Relaxed crystal structures

ErPtIn (P-62m), relaxed in r2SCAN:
{"group": "P-62m", "cell": {"a": 7.599, "c": 3.806}, "sites": [["Er", "3f", 0.4054, 0, 0], ["Pt", "1a", 0, 0, 0], ["Pt", "2d", "1/3", "2/3", 0.5], ["In", "3g", 0.7382, 0, 0.5]]}

ErRhIn (P-62m), relaxed in r2SCAN:
{"group": "P-62m", "cell": {"a": 7.439, "c": 3.872}, "sites": [["Er", "3f", 0.4055, 0, 0], ["Rh", "1a", 0, 0, 0], ["Rh", "2d", "1/3", "2/3", 0.5], ["In", "3g", 0.7418, 0, 0.5]]}

ErRhIn (P-62m), relaxed in LDA:
{"group": "P-62m", "cell": {"a": 7.343, "c": 3.749}, "sites": [["Er", "3f", 0.4054, 0, 0], ["Rh", "1a", 0, 0, 0], ["Rh", "2d", "1/3", "2/3", 0.5], ["In", "3g", 0.7398, 0, 0.5]]}

YMgGe (P-62m), relaxed in LDA:
{"group": "P-62m", "cell": {"a": 7.221, "c": 4.141}, "sites": [["Y", "3f", 0.4038, 0, 0], ["Mg", "3g", 0.7509, 0, 0.5], ["Ge", "1a", 0, 0, 0], ["Ge", "2d", "1/3", "2/3", 0.5]]}
